Relaxed structures: P2/c Lu2WO6(001) on Pnma YAlO3(100)

1 cell of Lu2WO6(001) on 1 of YAlO3(100), with [010] along [001]; the film is strained by −0.8% and −1.3% in the plane and +1.1% along its normal. The learned potential PET-MAD placed the film on the substrate, for up to three pairs of terminations. DFT then relaxed up to 6 Å on each side of the interface, with the rest of the substrate held and the rest of the film rigid, and the same atoms of each slab alone.

The interface (14 Al, 16 Lu, 90 O, 8 W and 14 Y atoms), relaxed in r2SCAN+rVV10:
142
Lattice="5.168 0 0 0 7.3587 0 0 0 53.76" pbc="T T F"
O 3.519 0.122 6.907
O 3.518 3.56 6.905
O 0.43 1.84 7.627
Y 2.726 5.521 7.559
O 4.953 5.519 7.832
Al 5.046 0.093 7.908
Al 5.045 3.587 7.907
Y 2.62 1.843 7.986
O 1.501 3.975 8.864
O 1.502 7.061 8.866
O 4.131 0.306 9.464
O 4.129 3.371 9.462
Y 0.118 5.519 10.175
O 2.152 1.84 10.353
Al 2.581 0.017 10.463
Al 2.581 3.662 10.464
O 3.006 5.519 10.548
Y 5.117 1.84 10.792
O 1.078 4.005 11.587
O 1.078 7.032 11.587
O 3.65 0.322 12.046
O 3.65 3.357 12.046
Y 2.523 5.519 12.868
O 0.429 1.84 13.033
Al 0 0 13.144
Al 0 3.679 13.144
O 4.739 5.519 13.255
Y 2.645 1.84 13.421
O 1.518 4.001 14.242
O 1.518 7.037 14.242
O 4.102 0.322 14.7
O 4.102 3.357 14.7
Y 0.061 5.519 15.522
O 2.155 1.84 15.687
Al 2.584 0 15.798
Al 2.584 3.679 15.798
O 3.013 5.519 15.91
Y 5.107 1.84 16.075
O 1.066 4.001 16.896
O 1.066 7.037 16.896
O 3.65 0.322 17.355
O 3.65 3.357 17.355
Y 2.523 5.519 18.176
O 0.429 1.84 18.341
Al 0 0 18.453
Al 0 3.679 18.453
O 4.739 5.519 18.564
Y 2.645 1.84 18.729
O 1.538 3.995 19.527
O 1.531 7.039 19.537
O 4.107 3.382 20.032
O 4.111 0.304 20.055
Y 0.048 5.513 20.791
O 2.198 1.833 20.982
Al 2.593 3.687 21.148
Al 2.579 7.352 21.148
Y 5.154 1.861 21.349
O 3.016 5.529 21.294
O 1.019 3.973 22.078
O 1.024 7.043 22.123
O 3.584 3.372 22.795
O 3.526 0.299 22.899
O 0.359 1.832 23.566
Al 0.07 3.716 23.586
Al 0.022 7.308 23.571
Y 2.577 5.529 23.662
O 4.748 5.502 23.8
Y 2.686 1.917 24.394
O 1.524 3.85 24.684
O 1.273 7.223 24.845
O 4.116 2.602 25.977
O 2.897 6.117 26.296
O 1.829 1.568 26.594
Lu 0.763 3.455 26.599
O 0.313 5.551 26.776
W 1.381 7.054 26.772
O 5.076 0.324 27.986
O 2.337 3.956 28.037
Lu 3.48 1.91 28.146
Lu 3.833 5.557 28.235
O 2.377 7.184 28.457
O 4.966 3.497 28.571
O 1.849 2.164 29.701
W 1.307 3.925 29.766
O 0.175 5.567 29.837
Lu 0.919 0.218 30.092
O 2.729 5.038 30.218
O 4.357 1.493 30.401
O 0.747 3.695 31.514
O 2.39 0.238 31.703
Lu 4.186 5.019 31.811
O 4.975 7.027 32.063
W 3.841 1.298 32.173
O 3.268 3.022 32.188
O 2.763 5.388 33.402
O 0.087 1.676 33.466
Lu 1.605 3.314 33.665
Lu 1.324 6.992 33.667
O 2.758 1.24 33.928
O 0.089 4.951 33.867
O 3.263 3.603 35.145
W 3.844 5.324 35.158
O 4.98 6.96 35.273
Lu 4.186 1.606 35.518
O 2.397 6.391 35.627
O 0.744 2.932 35.822
O 4.386 5.105 36.932
O 2.738 1.65 37.125
Lu 0.946 6.433 37.234
O 0.151 1.082 37.484
W 1.287 2.711 37.596
O 1.863 4.434 37.609
O 2.37 6.8 38.823
O 5.044 3.087 38.889
Lu 3.805 1.047 39.09
Lu 3.526 4.727 39.085
O 5.044 6.363 39.286
O 2.37 2.651 39.351
O 1.866 5.014 40.566
W 1.287 6.735 40.58
O 0.15 1.01 40.696
Lu 0.941 3.019 40.94
O 2.735 0.441 41.05
O 4.387 4.349 41.243
O 0.739 6.521 42.333
O 2.397 3 42.608
Lu 4.215 0.499 42.665
O 4.977 2.512 42.951
W 3.816 4.123 43.005
O 3.289 5.882 43.039
O 0.084 4.528 44.268
O 2.777 0.812 44.376
Lu 1.567 6.112 44.56
O 0.105 0.499 44.701
Lu 1.295 2.545 44.68
O 2.86 4.112 44.784
W 3.815 1.021 45.97
O 4.909 2.503 46.338
Lu 4.413 4.685 46.342
O 1.102 5.433 46.454
O 2.399 1.911 46.587
O 3.765 6.815 46.807

The strained slab of P2/c Lu2WO6(001) alone (16 Lu, 48 O and 8 W atoms), relaxed in r2SCAN+rVV10:
72
Lattice="5.168 0 0 0 7.3587 0 0 0 34.56" pbc="T T F"
O 0.579 0.381 6.153
O 2.535 5.967 7.322
Lu 1.377 3.92 7.634
O 2.107 1.744 7.737
O 0.16 5.598 7.747
W 1.268 7.305 7.655
O 5.114 0.405 9.039
O 2.637 3.949 9.203
Lu 3.854 5.735 9.221
O 0.123 3.465 9.374
Lu 3.515 1.866 9.454
O 2.471 7.293 9.599
O 1.891 2.194 10.893
W 1.323 3.936 10.858
O 0.11 5.525 10.893
Lu 0.995 0.175 11.13
O 2.67 5.093 11.338
O 4.435 1.533 11.497
O 0.752 3.711 12.597
O 2.396 0.254 12.786
Lu 4.192 5.035 12.895
O 4.981 7.043 13.147
W 3.847 1.314 13.257
O 3.273 3.038 13.271
O 0.092 1.692 14.549
O 2.768 5.405 14.485
Lu 1.61 3.33 14.749
Lu 1.33 7.009 14.75
O 2.764 1.256 15.012
O 0.094 4.967 14.951
O 3.268 3.619 16.229
W 3.849 5.34 16.241
O 4.985 6.976 16.357
Lu 4.191 1.622 16.602
O 2.402 6.407 16.711
O 0.749 2.949 16.905
O 4.391 5.121 18.016
O 2.743 1.666 18.209
Lu 0.951 6.449 18.317
O 0.156 1.098 18.568
W 1.292 2.727 18.679
O 1.869 4.45 18.693
O 2.375 6.816 19.907
O 5.049 3.103 19.973
Lu 3.81 1.063 20.174
Lu 3.531 4.743 20.169
O 2.375 2.667 20.435
O 5.049 6.38 20.369
O 1.871 5.031 21.649
W 1.292 6.752 21.664
O 0.155 1.026 21.779
Lu 0.947 3.035 22.024
O 2.74 0.457 22.133
O 4.393 4.365 22.326
O 0.745 6.537 23.417
Lu 4.22 0.515 23.749
O 2.403 3.017 23.692
O 4.982 2.529 24.035
W 3.821 4.139 24.089
O 3.295 5.898 24.123
O 0.089 4.544 25.352
O 2.782 0.828 25.459
Lu 1.573 6.128 25.644
O 0.11 0.515 25.784
Lu 1.3 2.561 25.764
O 2.865 4.129 25.867
W 3.82 1.037 27.053
O 4.914 2.519 27.421
Lu 4.419 4.701 27.425
O 1.107 5.45 27.537
O 2.404 1.927 27.67
O 3.77 6.831 27.891

The interface (14 Al, 16 Lu, 90 O, 8 W and 14 Y atoms), relaxed in r2SCAN+rVV10:
142
Lattice="5.168 0 0 0 7.3587 0 0 0 56" pbc="T T F"
O 3.519 0.122 7.482
O 3.518 3.56 7.48
Y 2.726 5.521 8.134
O 0.43 1.84 8.202
O 4.953 5.519 8.407
Al 5.046 0.093 8.483
Al 5.045 3.587 8.482
Y 2.62 1.843 8.561
O 1.501 3.975 9.44
O 1.502 7.061 9.441
O 4.131 0.306 10.039
O 4.129 3.371 10.037
Y 0.118 5.519 10.75
O 2.152 1.84 10.928
Al 2.581 0.017 11.039
Al 2.581 3.662 11.039
O 3.006 5.519 11.123
Y 5.117 1.84 11.367
O 1.078 4.005 12.162
O 1.078 7.032 12.163
O 3.65 0.322 12.622
O 3.65 3.357 12.622
Y 2.523 5.519 13.443
O 0.429 1.84 13.608
Al 0 0 13.719
Al 0 3.679 13.719
O 4.739 5.519 13.831
Y 2.645 1.84 13.996
O 1.518 4.001 14.817
O 1.518 7.037 14.817
O 4.102 0.322 15.276
O 4.102 3.357 15.276
Y 0.061 5.519 16.097
O 2.155 1.84 16.262
Al 2.584 0 16.373
Al 2.584 3.679 16.373
O 3.013 5.519 16.485
Y 5.107 1.84 16.65
O 1.066 4.001 17.471
O 1.066 7.037 17.471
O 3.65 0.322 17.93
O 3.65 3.357 17.93
Y 2.523 5.519 18.751
O 0.429 1.84 18.916
Al 0 0 19.028
Al 0 3.679 19.028
O 4.739 5.519 19.139
Y 2.645 1.84 19.304
O 1.523 4.001 20.122
O 1.535 7.034 20.117
O 4.113 0.326 20.617
O 4.091 3.369 20.599
Y 0.062 5.5 21.34
O 2.156 1.839 21.584
Al 2.598 0.004 21.72
Al 2.576 3.677 21.732
O 3.043 5.518 21.832
Y 5.087 1.889 21.994
O 0.992 4.023 22.741
O 1.055 6.959 22.731
O 3.659 3.382 23.35
O 3.63 0.34 23.375
Y 2.53 5.482 24.107
O 0.448 1.773 24.204
Al 0.106 7.319 24.187
Al 0.06 3.668 24.396
O 4.618 5.661 24.854
Y 2.574 1.901 24.97
O 1.636 3.894 25.231
O 1.486 7.045 25.436
O 4.312 3.152 26.006
O 1.573 1.73 27.046
Lu 0.142 6.307 26.953
O 4.258 0.853 27.306
W 0.042 2.598 27.526
O 0.7 4.348 27.64
O 1.26 6.6 28.745
O 3.802 2.933 28.825
Lu 2.646 0.882 28.881
O 3.894 6.118 29.09
Lu 2.255 4.526 29.167
O 1.146 2.462 29.324
O 0.602 4.813 30.526
W 0.04 6.561 30.467
O 4.047 0.809 30.571
O 1.467 0.275 30.942
Lu 4.865 2.806 30.854
O 3.156 4.17 31.163
O 4.661 6.342 32.257
O 1.137 2.885 32.446
Lu 2.933 0.307 32.554
O 3.722 2.315 32.806
W 2.588 3.945 32.916
O 2.014 5.669 32.931
O 1.509 0.677 34.145
O 4.001 4.323 34.209
Lu 0.071 2.281 34.41
Lu 0.351 5.961 34.408
O 4.003 0.239 34.61
O 1.505 3.887 34.671
W 2.591 0.612 35.901
O 2.01 6.25 35.888
O 3.727 2.248 36.016
Lu 2.933 4.253 36.261
O 1.144 1.679 36.37
O 4.659 5.579 36.565
O 3.133 0.393 37.675
O 1.485 4.297 37.868
Lu 4.86 1.721 37.977
O 4.066 3.729 38.227
W 0.034 5.358 38.339
O 0.61 7.081 38.353
O 1.117 2.088 39.566
O 3.791 5.734 39.632
Lu 2.273 0.015 39.828
Lu 2.552 3.694 39.833
O 3.79 1.652 40.029
O 1.117 5.298 40.094
O 0.613 0.303 41.309
W 0.033 2.024 41.324
O 4.065 3.657 41.439
Lu 4.856 5.666 41.683
O 1.481 3.088 41.793
O 3.134 6.996 41.986
O 4.617 1.816 43.082
O 1.236 5.602 43.252
Lu 2.872 3.186 43.461
O 1.986 1.146 43.691
O 3.782 5.182 43.7
W 2.566 6.772 43.727
O 1.408 3.423 45.024
Lu 0.357 1.492 45.164
O 3.756 7.232 45.215
Lu 0.016 4.987 45.394
O 1.251 6.761 45.393
O 3.92 2.955 45.583
O 1.764 1.617 46.916
O 3.754 5.111 46.925
W 2.624 3.403 46.988
Lu 2.502 6.795 46.989
O 1.369 4.748 47.328
O 3.343 2.937 48.466

The strained slab of P2/c Lu2WO6(001) alone (16 Lu, 48 O and 8 W atoms), relaxed in r2SCAN+rVV10:
72
Lattice="5.168 0 0 0 7.3587 0 0 0 35.84" pbc="T T F"
O 4.476 3.009 6.604
O 1.254 1.237 7.783
W 5.158 2.582 8.111
Lu 0.1 6.563 8.09
O 4.045 0.876 8.204
O 0.827 4.378 8.191
O 3.836 3.044 9.493
Lu 2.576 1.012 9.684
O 1.36 6.584 9.661
O 4.015 6.106 9.835
Lu 2.236 4.503 9.911
O 1.195 2.572 10.057
W 0.046 6.576 11.316
O 4.004 0.81 11.353
O 0.614 4.834 11.353
Lu 4.887 2.816 11.59
O 1.395 0.375 11.793
O 3.159 4.176 11.955
O 4.645 6.357 13.057
O 1.121 2.9 13.246
Lu 2.917 0.322 13.354
O 3.706 2.33 13.606
W 2.572 3.96 13.716
O 1.998 5.684 13.731
O 1.493 0.692 14.945
O 3.985 4.338 15.009
Lu 0.055 2.296 15.21
Lu 0.335 5.976 15.208
O 3.987 0.254 15.41
O 1.489 3.902 15.471
W 2.574 0.627 16.701
O 1.993 6.265 16.688
O 3.711 2.263 16.816
Lu 2.916 4.268 17.061
O 1.128 1.694 17.17
O 4.642 5.594 17.364
O 3.116 0.408 18.475
O 1.468 4.312 18.668
Lu 4.844 1.736 18.777
O 4.049 3.744 19.027
W 0.018 5.373 19.139
O 0.594 7.096 19.153
O 1.1 2.103 20.366
O 3.774 5.749 20.432
Lu 2.256 0.03 20.628
Lu 2.535 3.709 20.633
O 3.774 1.667 20.829
O 1.101 5.313 20.895
O 0.596 0.318 22.109
W 0.017 2.039 22.123
O 4.049 3.672 22.239
Lu 4.84 5.681 22.483
O 1.465 3.103 22.593
O 3.118 7.011 22.786
O 4.6 1.831 23.882
O 1.219 5.617 24.052
Lu 2.856 3.201 24.261
O 1.97 1.161 24.491
O 3.766 5.197 24.5
W 2.549 6.787 24.527
O 1.391 3.438 25.824
Lu 0.341 1.507 25.964
O 3.739 7.247 26.015
Lu 0 5.002 26.194
O 1.235 6.776 26.193
O 3.903 2.97 26.383
O 1.748 1.632 27.716
O 3.738 5.126 27.725
W 2.608 3.418 27.788
Lu 2.486 6.81 27.789
O 1.353 4.763 28.128
O 3.327 2.952 29.266
